Relaxed structures from a DFT study of the C54 TiSi2(001) / 4 atomic planes of rock-salt TiN(001) / C54 TiSi2(001) junction

They can include metastable forms and reference structures, such as a clean host or a free molecule. Learned potentials proposed many of the starting structures, and made any amorphous part.

The stack (N48Si100Ti98), relaxed in r2SCAN under constraints:
246
Lattice="8.3067 0 0 -4.1534 12.1968 0 0 0 42" pbc="T T F"
Ti 2.077 1.22 6.5
Si 4.876 1.22 6.5
Si 7.584 1.22 6.5
Si 0.723 3.659 6.5
Si 3.431 3.659 6.5
Ti 6.23 3.659 6.5
Si -0.723 6.098 6.5
Ti 2.077 6.098 6.5
Si 4.876 6.098 6.5
Ti -2.077 8.538 6.5
Si 0.723 8.538 6.5
Si 3.431 8.538 6.5
Si -3.431 10.977 6.5
Si -0.723 10.977 6.5
Ti 2.077 10.977 6.5
Ti 0 0 8.62
Si 2.799 0 8.62
Si 5.508 0 8.62
Si 1.354 2.439 8.62
Ti 4.153 2.439 8.62
Si 6.953 2.439 8.62
Ti 0 4.879 8.62
Si 2.799 4.879 8.62
Si 5.508 4.879 8.62
Si -1.354 7.318 8.62
Si 1.354 7.318 8.62
Ti 4.153 7.318 8.62
Si -2.799 9.757 8.62
Ti 0 9.757 8.62
Si 2.799 9.757 8.62
Si 0.731 1.206 10.745
Si 3.431 1.221 10.739
Si -0.767 3.664 10.746
Si 4.881 8.555 10.704
Ti -2.076 10.965 10.745
Si 0.726 10.967 10.743
Si 3.406 10.989 10.735
Ti 6.23 1.232 10.759
Ti 2.058 3.673 10.793
Si 4.877 3.673 10.789
Ti -2.057 6.09 10.769
Si 0.749 6.093 10.776
Si 3.412 6.092 10.77
Si -0.705 8.531 10.75
Ti 2.084 8.529 10.756
Ti -0.004 2.421 12.841
Si 5.497 7.421 12.823
Ti 4.14 9.758 12.82
Ti -0.019 12.163 12.824
Si 6.957 0.011 12.883
Si 2.784 2.374 12.861
Si 5.506 2.443 12.911
Ti 4.153 4.898 12.948
Ti -0.055 7.306 12.855
Si 2.968 7.432 12.852
Si -1.375 9.717 12.89
Si 1.328 9.756 12.877
Si -2.84 12.14 12.871
Si 1.217 4.837 12.953
Si -1.316 4.852 12.951
Si 2.515 5.952 14.68
Si 5.748 6.027 14.747
Ti 2.126 1.005 14.984
Si 4.815 1.219 14.973
Si 7.597 1.237 14.97
Si 3.561 3.332 14.993
Si 0.582 8.659 14.996
Si -0.653 10.816 14.979
Si -3.412 10.851 14.966
Ti 2.032 11.093 15.016
Si 0.754 3.28 15.125
Si 3.434 8.788 15.055
Ti 6.203 3.61 15.22
Ti -2.08 8.452 15.181
Ti 0.032 5.853 15.277
Ti 4.148 12.094 17.113
Ti -0.01 12.088 17.291
Ti 6.221 1.8 17.379
N 6.215 3.895 17.384
N -0.009 5.993 17.392
Ti 6.171 6.003 17.357
N -2.094 8.091 17.395
Ti -2.099 10.18 17.383
N 2.08 11.978 17.44
Ti 0.004 3.942 17.517
N 4.133 5.995 17.526
Ti -0.002 8.049 17.523
Ti 4.131 8.034 17.489
Ti 2.083 9.978 17.508
N -2.096 12.195 17.455
Ti 2.053 1.995 17.556
Ti 4.127 3.946 17.553
N 2.073 3.982 17.647
Ti 2.116 5.997 17.551
N -0.022 1.872 17.717
N 4.143 1.917 17.674
N 2.078 7.998 17.653
N -0.013 10.071 17.686
N 4.153 10.1 17.732
Ti 6.225 3.939 19.547
N 6.219 1.92 19.633
Ti -0.039 5.989 19.562
Ti 4.169 5.998 19.645
N 6.219 5.994 19.583
Ti -2.096 8.05 19.573
N -0.016 8.025 19.646
N -0.008 12.089 19.647
Ti 2.081 12.072 19.642
Ti -0.031 1.91 19.658
N 2.062 1.93 19.679
Ti 4.159 1.911 19.668
N -0.018 3.955 19.68
Ti 2.06 3.966 19.67
N 4.148 3.958 19.667
N 2.063 5.995 19.663
Ti 2.079 8.033 19.696
N 4.15 8.037 19.696
N -2.089 10.062 19.669
Ti -0.019 10.072 19.675
N 2.073 10.059 19.707
Ti 4.155 10.077 19.681
Ti -2.101 12.101 19.675
N 4.142 12.089 19.773
N 6.221 3.964 21.737
Ti 2.05 1.944 21.841
N 4.147 1.926 21.831
Ti 4.156 3.951 21.835
N -0.017 5.993 21.802
Ti 2.074 5.98 21.835
N 4.145 5.99 21.84
Ti 6.207 5.975 21.829
N -2.095 8.015 21.814
Ti -0.023 8.02 21.814
N -0.007 10.057 21.846
N -2.092 12.094 21.843
Ti -0.004 12.086 21.84
N 2.074 12.097 21.83
N -0.01 1.936 21.877
Ti 6.24 1.946 21.852
Ti -0.026 3.98 21.869
N 2.064 3.963 21.863
N 2.072 8.028 21.864
Ti 4.151 8.002 21.937
Ti -2.113 10.054 21.865
Ti 2.094 10.064 21.948
N 4.143 10.059 21.927
Ti 4.137 12.113 21.963
N 2.066 1.939 23.836
N 6.231 1.983 23.792
N 2.069 5.981 23.823
N 6.209 5.952 23.778
N -0.023 8.055 23.857
N -0.017 12.071 23.862
Ti 4.156 1.861 23.953
Ti -0.027 6.074 24.003
Ti -2.075 8.018 24.021
Ti 2.058 8.004 23.986
N -2.077 10.057 23.984
Ti -0.06 10.055 23.959
Ti -2.071 12.106 23.957
Ti 2.052 12.111 23.992
Ti -0.012 2.055 24.131
N 4.152 3.858 24.054
N -0.024 4.074 24.071
Ti 4.155 5.873 24.126
N 4.149 7.962 24.115
N 2.065 10.059 24.118
N 4.147 12.157 24.126
Ti 2.066 3.964 24.219
Ti 4.191 10.049 24.153
Ti 6.215 3.958 24.397
Ti 2.024 10.2 26.234
Ti 0.006 0.245 26.29
Ti 4.136 7.6 26.33
Si 5.454 0.576 26.384
Si 2.648 0.521 26.517
Si 1.395 2.635 26.537
Si 6.918 2.618 26.54
Ti 4.083 2.85 26.527
Ti 0.024 4.957 26.493
Si 2.709 5.235 26.531
Si 5.467 5.2 26.544
Si -1.378 7.264 26.454
Si 1.474 7.392 26.513
Si 4.614 10.024 26.763
Si -0.46 10.101 26.83
Si 0.703 1.411 28.599
Si 3.426 1.48 28.649
Si -0.748 3.843 28.627
Si 4.897 3.911 28.639
Si 0.727 6.295 28.633
Si 3.431 6.334 28.62
Ti -2.097 11.153 28.562
Si 0.839 11.214 28.557
Si 3.372 11.2 28.559
Ti 6.213 1.433 28.669
Ti 2.075 3.888 28.686
Ti -2.084 6.293 28.69
Si -0.911 8.619 28.657
Si 4.867 8.63 28.687
Ti 2.111 8.746 28.655
Si 1.332 0.181 30.721
Ti 4.152 0.181 30.717
Si -1.356 9.959 30.74
Si 1.307 9.958 30.733
Ti 4.113 9.961 30.741
Si 6.976 0.19 30.764
Ti -0.021 2.623 30.751
Si 2.778 2.634 30.771
Si 5.479 2.648 30.765
Si -1.35 5.062 30.775
Si 1.329 5.084 30.767
Ti 4.132 5.086 30.765
Ti -0.028 7.522 30.754
Si 2.761 7.52 30.759
Si 5.481 7.496 30.806
Ti 2.056 1.415 32.89
Si 4.855 1.415 32.89
Si 7.563 1.415 32.89
Si 0.702 3.854 32.89
Si 3.41 3.854 32.89
Ti 6.209 3.854 32.89
Si -0.743 6.294 32.89
Ti 2.056 6.294 32.89
Si 4.855 6.294 32.89
Ti -2.097 8.733 32.89
Si 0.702 8.733 32.89
Si 3.41 8.733 32.89
Si -3.452 11.172 32.89
Si -0.743 11.172 32.89
Ti 2.056 11.172 32.89
Ti -0.021 0.195 35.01
Si 2.778 0.195 35.01
Si 5.487 0.195 35.01
Si 1.333 2.635 35.01
Ti 4.133 2.635 35.01
Si 6.932 2.635 35.01
Ti -0.021 5.074 35.01
Si 2.778 5.074 35.01
Si 5.487 5.074 35.01
Si -1.375 7.513 35.01
Si 1.333 7.513 35.01
Ti 4.133 7.513 35.01
Si -2.82 9.953 35.01
Ti -0.021 9.953 35.01
Si 2.778 9.953 35.01

The stack (N48Si100Ti98), relaxed in r2SCAN under constraints:
246
Lattice="8.3067 0 0 -4.1534 12.1968 0 0 0 42" pbc="T T F"
Ti 2.077 1.22 6.5
Si 4.876 1.22 6.5
Si 7.584 1.22 6.5
Si 0.723 3.659 6.5
Si 3.431 3.659 6.5
Ti 6.23 3.659 6.5
Si -0.723 6.098 6.5
Ti 2.077 6.098 6.5
Si 4.876 6.098 6.5
Ti -2.077 8.538 6.5
Si 0.723 8.538 6.5
Si 3.431 8.538 6.5
Si -3.431 10.977 6.5
Si -0.723 10.977 6.5
Ti 2.077 10.977 6.5
Ti 0 0 8.62
Si 2.799 0 8.62
Si 5.508 0 8.62
Si 1.354 2.439 8.62
Ti 4.153 2.439 8.62
Si 6.953 2.439 8.62
Ti 0 4.879 8.62
Si 2.799 4.879 8.62
Si 5.508 4.879 8.62
Si -1.354 7.318 8.62
Si 1.354 7.318 8.62
Ti 4.153 7.318 8.62
Si -2.799 9.757 8.62
Ti 0 9.757 8.62
Si 2.799 9.757 8.62
Si 0.748 1.206 10.734
Si 3.427 1.229 10.742
Ti 6.23 1.23 10.746
Si -0.728 3.642 10.703
Si 4.92 8.534 10.746
Si 0.724 10.977 10.74
Si 3.422 10.989 10.746
Ti 2.069 3.669 10.756
Si 4.857 3.665 10.75
Si 0.741 6.106 10.77
Si 3.403 6.105 10.776
Ti 6.209 6.108 10.768
Si -0.725 8.525 10.789
Ti 2.095 8.524 10.795
Ti -2.077 10.965 10.76
Ti 4.17 0.033 12.826
Ti 0.013 2.437 12.815
Si -1.344 4.776 12.82
Ti 4.157 9.776 12.844
Si 6.992 0.057 12.876
Si 2.824 2.44 12.872
Si 5.528 2.479 12.89
Si 1.185 4.764 12.856
Ti 4.21 4.891 12.852
Ti 0 7.301 12.947
Si -1.352 9.755 12.913
Si 1.368 9.823 12.866
Si -2.806 12.184 12.884
Si 5.47 7.346 12.951
Si 2.938 7.361 12.952
Si -1.598 6.17 14.745
Si 1.635 6.257 14.679
Ti 2.122 1.108 15.012
Si 7.577 1.344 14.967
Si 4.805 1.379 14.977
Si 0.722 3.41 15.047
Si 3.571 3.535 14.99
Si 0.593 8.862 14.995
Si -3.445 10.961 14.977
Si -0.66 10.98 14.979
Ti 2.031 11.191 14.996
Si 3.402 8.914 15.128
Ti 6.233 3.743 15.177
Ti -2.051 8.588 15.219
Ti 4.119 6.342 15.277
Ti 0.006 0.095 17.124
Ti 4.167 0.098 17.267
Ti -2.017 6.188 17.335
Ti 6.256 2.006 17.368
N 6.244 4.099 17.383
N 4.165 6.2 17.386
N -2.063 8.296 17.4
Ti -2.072 10.39 17.363
N 2.091 12.186 17.448
N 2.078 0.208 17.455
Ti 2.067 2.21 17.514
Ti 4.152 4.14 17.528
Ti 0.025 4.155 17.505
N 0.02 6.201 17.5
Ti 2.036 6.197 17.539
Ti 4.152 8.255 17.531
Ti 2.101 10.195 17.549
N 2.082 4.193 17.633
Ti 0.024 8.244 17.551
N 0.002 2.089 17.717
N 4.167 2.11 17.692
N 2.081 8.209 17.657
N 0.001 10.282 17.693
N 4.182 10.313 17.731
Ti 2.081 0.115 19.617
Ti 6.24 4.141 19.558
N 0.004 4.16 19.642
N 4.167 4.166 19.648
N -2.067 6.197 19.61
Ti -0.025 6.191 19.623
Ti 4.198 6.197 19.555
Ti -2.072 8.248 19.554
N 0.002 8.234 19.647
N 0.015 0.101 19.734
N 4.157 0.101 19.708
Ti 6.244 0.089 19.656
Ti 0.004 2.114 19.69
N 2.085 2.128 19.71
Ti 4.167 2.112 19.68
N 6.24 2.125 19.651
Ti 2.088 4.166 19.668
N 2.089 6.195 19.674
Ti 2.091 8.225 19.68
N 4.172 8.228 19.664
N -2.065 10.271 19.699
Ti -0.025 10.29 19.684
N 2.087 10.266 19.673
Ti 4.2 10.281 19.695
N 6.237 0.102 21.838
Ti 6.239 2.131 21.844
Ti 0.016 4.183 21.822
Ti 4.16 4.185 21.832
N 6.241 4.169 21.802
N 0.005 6.196 21.778
N 4.17 6.196 21.804
N -2.069 8.223 21.813
Ti -0.027 8.213 21.817
N 2.087 8.227 21.839
Ti 4.199 8.204 21.828
N 0.001 10.266 21.848
Ti 2.083 10.269 21.832
Ti 0.045 0.106 21.889
N 2.087 0.099 21.902
N 0.016 2.137 21.87
N 4.159 2.131 21.863
N 2.086 4.172 21.861
Ti -2.061 6.182 21.895
Ti 2.083 6.208 21.856
N 4.171 10.259 21.865
Ti 4.129 0.1 21.957
Ti 2.086 2.156 21.954
Ti -2.061 10.245 21.957
N 0.018 4.208 23.795
N 4.159 4.186 23.82
N -0.008 8.18 23.78
N 4.172 8.211 23.819
N 6.244 2.104 23.879
N 2.092 10.285 23.855
N -0.001 0.096 24.011
Ti 6.29 0.1 23.973
Ti -0.005 2.142 24.007
Ti 4.174 2.157 23.984
Ti 6.259 4.087 23.999
Ti 2.073 8.299 23.963
Ti 0.021 10.239 23.98
Ti 4.15 10.25 23.961
N 4.161 0.097 24.126
N 2.082 2.198 24.129
Ti 2.07 4.291 24.143
N -2.058 6.089 24.058
N 2.083 6.307 24.064
Ti -2.061 8.103 24.15
N -2.071 10.197 24.112
Ti 2.036 0.109 24.177
Ti 4.16 6.199 24.245
Ti 0.014 6.202 24.388
Ti 0.054 12.152 26.235
Ti 2.094 2.555 26.335
Ti -2.083 9.906 26.293
Si 0.771 9.58 26.384
Si 4.755 2.763 26.522
Si -0.702 2.888 26.465
Si 3.522 4.919 26.535
Si 0.75 4.954 26.545
Ti 6.205 5.19 26.5
Ti 2.143 7.303 26.517
Si -0.688 7.534 26.535
Si 4.833 7.514 26.533
Si 3.58 9.632 26.517
Si 6.692 0.041 26.833
Si 1.618 0.127 26.767
Si 2.798 3.819 28.622
Si 5.503 3.857 28.639
Si 1.334 6.24 28.636
Si -1.328 6.31 28.628
Si -2.782 8.74 28.599
Si 2.805 8.672 28.646
Si -1.297 11.148 28.561
Si 1.235 11.134 28.56
Ti 4.173 11.194 28.565
Ti 4.116 1.406 28.66
Si 1.363 1.521 28.692
Si 7.141 1.534 28.656
Ti 0.007 3.861 28.697
Ti 4.156 6.264 28.686
Ti 0.016 8.718 28.668
Ti 2.117 0.19 30.744
Si 4.923 0.193 30.736
Si 7.586 0.192 30.742
Ti 2.078 9.97 30.718
Si 4.898 9.97 30.723
Si 3.469 2.632 30.762
Ti 6.257 2.629 30.756
Si 0.747 2.656 30.809
Si -0.728 5.092 30.778
Ti 2.096 5.067 30.766
Si 4.899 5.068 30.77
Ti -2.057 7.53 30.752
Si 0.751 7.505 30.766
Si 3.45 7.518 30.772
Si -0.747 9.961 30.766
Ti 0.02 1.419 32.892
Si 2.819 1.419 32.892
Si 5.527 1.419 32.892
Si 1.374 3.858 32.892
Ti 4.173 3.858 32.892
Si 6.972 3.858 32.892
Ti 0.02 6.298 32.892
Si 2.819 6.298 32.892
Si 5.527 6.298 32.892
Si -1.335 8.737 32.892
Si 1.374 8.737 32.892
Ti 4.173 8.737 32.892
Si -2.78 11.177 32.892
Ti 0.02 11.177 32.892
Si 2.819 11.177 32.892
Si 0.742 0.199 35.012
Si 3.45 0.199 35.012
Ti 6.25 0.199 35.012
Si -0.703 2.639 35.012
Ti 2.096 2.639 35.012
Si 4.895 2.639 35.012
Si 0.742 5.078 35.012
Si 3.45 5.078 35.012
Ti 6.25 5.078 35.012
Si -0.703 7.518 35.012
Ti 2.096 7.518 35.012
Si 4.895 7.518 35.012
Ti -2.057 9.957 35.012
Si 0.742 9.957 35.012
Si 3.45 9.957 35.012

The stack (N48Si100Ti98), relaxed in r2SCAN under constraints:
246
Lattice="8.3067 0 0 -4.1534 12.1968 0 0 0 42" pbc="T T F"
Ti 2.077 1.22 6.5
Si 4.876 1.22 6.5
Si 7.584 1.22 6.5
Si 0.723 3.659 6.5
Si 3.431 3.659 6.5
Ti 6.23 3.659 6.5
Si -0.723 6.098 6.5
Ti 2.077 6.098 6.5
Si 4.876 6.098 6.5
Ti -2.077 8.538 6.5
Si 0.723 8.538 6.5
Si 3.431 8.538 6.5
Si -3.431 10.977 6.5
Si -0.723 10.977 6.5
Ti 2.077 10.977 6.5
Ti 0 0 8.62
Si 2.799 0 8.62
Si 5.508 0 8.62
Si 1.354 2.439 8.62
Ti 4.153 2.439 8.62
Si 6.953 2.439 8.62
Ti 0 4.879 8.62
Si 2.799 4.879 8.62
Si 5.508 4.879 8.62
Si -1.354 7.318 8.62
Si 1.354 7.318 8.62
Ti 4.153 7.318 8.62
Si -2.799 9.757 8.62
Ti 0 9.757 8.62
Si 2.799 9.757 8.62
Si 0.731 1.206 10.744
Si 3.429 1.221 10.74
Si -0.769 3.666 10.746
Si -0.705 8.531 10.749
Si 4.882 8.554 10.703
Ti -2.078 10.966 10.745
Si 0.724 10.968 10.743
Si 3.403 10.99 10.734
Ti 6.23 1.233 10.757
Ti 2.056 3.673 10.794
Si 4.875 3.675 10.788
Ti -2.057 6.09 10.768
Si 0.749 6.092 10.774
Si 3.412 6.09 10.768
Ti 2.083 8.529 10.755
Ti -0.003 2.42 12.839
Si 2.969 7.431 12.847
Si 5.498 7.419 12.825
Ti 4.139 9.759 12.816
Ti -0.019 12.164 12.829
Si 6.956 0.014 12.882
Si 2.784 2.376 12.864
Si 5.508 2.446 12.907
Ti 4.153 4.899 12.948
Ti -0.051 7.307 12.851
Si -1.376 9.715 12.888
Si 1.327 9.756 12.874
Si -2.839 12.139 12.875
Si 1.215 4.836 12.954
Si -1.318 4.859 12.952
Si 2.514 5.957 14.679
Si 5.739 6.032 14.754
Ti 2.125 1.003 14.993
Si 4.821 1.231 14.968
Si 7.597 1.24 14.968
Si 3.555 3.336 14.996
Si 0.583 8.653 14.991
Si 3.425 8.78 15.044
Si -0.653 10.805 14.973
Si -3.429 10.853 14.965
Ti 2.026 11.095 15.01
Si 0.75 3.291 15.117
Ti 6.201 3.616 15.208
Ti -2.084 8.453 15.188
Ti 0.031 5.868 15.276
Ti 4.143 12.105 17.129
Ti 6.223 1.81 17.325
Ti 6.173 6.012 17.336
Ti -2.1 10.194 17.347
Ti -0.006 12.101 17.287
N 2.062 0.018 17.43
N 6.213 3.907 17.399
N -0.012 6.002 17.396
N -2.093 8.098 17.399
N 2.075 11.984 17.42
Ti 2.054 2.015 17.54
Ti -0.002 3.952 17.518
N 4.137 6.001 17.547
Ti 4.131 8.039 17.478
Ti 0 8.055 17.533
Ti 2.086 9.989 17.526
Ti 4.132 3.958 17.554
Ti 2.115 6.004 17.553
N 2.078 8.002 17.649
N -0.028 1.896 17.69
N 4.151 1.928 17.669
N 2.076 3.998 17.654
N -0.018 10.08 17.68
N 4.159 10.094 17.711
Ti -2.089 8.053 19.55
Ti -0.032 1.918 19.643
Ti 6.224 3.949 19.554
Ti -0.052 5.999 19.582
N 6.221 6.005 19.635
Ti -2.092 12.116 19.61
N -0.012 12.102 19.64
Ti 2.072 12.088 19.637
N 2.064 1.931 19.687
Ti 4.161 1.919 19.657
N 6.219 1.933 19.667
N -0.019 3.965 19.654
Ti 2.065 3.964 19.685
N 4.151 3.962 19.661
N 2.06 6.005 19.656
Ti 4.185 6.011 19.68
N -0.019 8.031 19.661
Ti 2.074 8.037 19.692
N 4.156 8.04 19.689
N -2.086 10.067 19.69
Ti -0.04 10.077 19.671
N 2.071 10.065 19.657
Ti 4.18 10.078 19.674
N 4.146 12.099 19.682
N -0.013 1.939 21.823
Ti -0.047 3.96 21.831
N 2.062 3.972 21.848
Ti 4.173 3.961 21.834
N 6.219 3.971 21.815
N -0.024 5.998 21.816
Ti 2.058 6 21.813
N 4.151 6.007 21.844
Ti -0.053 8.027 21.825
N 2.072 8.033 21.849
N -0.018 10.075 21.844
Ti 2.068 10.073 21.82
N -2.086 12.105 21.838
Ti -0.029 12.118 21.847
N 2.069 12.107 21.818
Ti 2.06 1.95 21.868
N 4.144 1.935 21.865
Ti 6.224 1.922 21.894
N -2.088 8.033 21.869
Ti 4.185 8.038 21.923
N 4.151 10.073 21.851
Ti 4.165 12.119 21.862
Ti 6.222 5.984 21.955
Ti -2.091 10.088 21.95
N -0.027 3.944 23.794
N 4.151 3.958 23.825
N -0.018 12.11 23.836
N 4.161 12.142 23.814
N 2.055 6.036 23.856
N 2.056 10.04 23.851
Ti 2.047 4.05 23.98
Ti 0.002 5.998 24.027
Ti 4.132 5.983 23.972
N -0.005 8.037 23.958
Ti 2.017 8.034 23.952
Ti 0 10.08 23.95
Ti 4.134 10.085 23.986
Ti 2.079 12.023 23.963
N 6.224 1.822 24.074
N 2.057 2.054 24.085
N 6.225 5.939 24.105
N 4.145 8.035 24.109
N -2.081 10.131 24.105
Ti 2.063 0.031 24.18
Ti 4.139 1.936 24.218
Ti 6.233 3.843 24.157
Ti -2.04 8.025 24.169
Ti -0.01 1.933 24.375
Ti 4.102 8.172 26.23
Ti 6.216 5.584 26.317
Ti -2.068 10.42 26.296
Si 3.379 10.747 26.386
Si 0.688 0.599 26.537
Si 3.466 0.607 26.536
Ti 6.16 0.836 26.512
Ti 2.106 2.941 26.493
Si -0.746 3.183 26.54
Si 4.786 3.23 26.531
Si 0.708 5.256 26.461
Si 3.549 5.382 26.513
Si 0.577 10.7 26.509
Si -1.605 8.004 26.75
Si 1.619 8.076 26.826
Si 1.33 1.825 28.623
Si 6.972 1.896 28.631
Si 2.806 4.279 28.631
Si 5.509 4.321 28.616
Ti -0.019 9.136 28.557
Si -2.855 9.177 28.553
Si 2.917 9.199 28.551
Si -1.375 11.589 28.598
Si 1.349 11.66 28.641
Ti 4.152 1.872 28.676
Ti -0.007 4.277 28.688
Si -1.366 6.617 28.68
Si 1.163 6.604 28.658
Ti 4.184 6.728 28.654
Ti 4.136 11.615 28.666
Ti 2.056 0.606 30.748
Ti -2.117 7.945 30.737
Si 0.72 7.945 30.738
Si 3.383 7.944 30.731
Si -0.743 10.361 30.717
Ti 2.076 10.362 30.711
Si 4.856 0.617 30.765
Si 7.554 0.632 30.761
Si 0.729 3.045 30.771
Si 3.407 3.067 30.762
Ti 6.21 3.07 30.76
Si -0.75 5.481 30.802
Ti 2.049 5.506 30.75
Si 4.837 5.505 30.757
Si -3.406 10.369 30.759
Ti -0.02 1.838 32.885
Si 2.779 1.838 32.885
Si 5.487 1.838 32.885
Si -1.375 4.278 32.885
Si 1.334 4.278 32.885
Ti 4.133 4.278 32.885
Ti -0.02 6.717 32.885
Si 2.779 6.717 32.885
Si 5.487 6.717 32.885
Si -1.375 9.156 32.885
Si 1.334 9.156 32.885
Ti 4.133 9.156 32.885
Si -2.82 11.596 32.885
Ti -0.02 11.596 32.885
Si 2.779 11.596 32.885
Si 0.702 0.619 35.005
Si 3.41 0.619 35.005
Ti 6.21 0.619 35.005
Si -0.743 3.058 35.005
Ti 2.056 3.058 35.005
Si 4.855 3.058 35.005
Si 0.702 5.497 35.005
Si 3.41 5.497 35.005
Ti 6.21 5.497 35.005
Si -0.743 7.937 35.005
Ti 2.056 7.937 35.005
Si 4.855 7.937 35.005
Ti -2.097 10.376 35.005
Si 0.702 10.376 35.005
Si 3.41 10.376 35.005
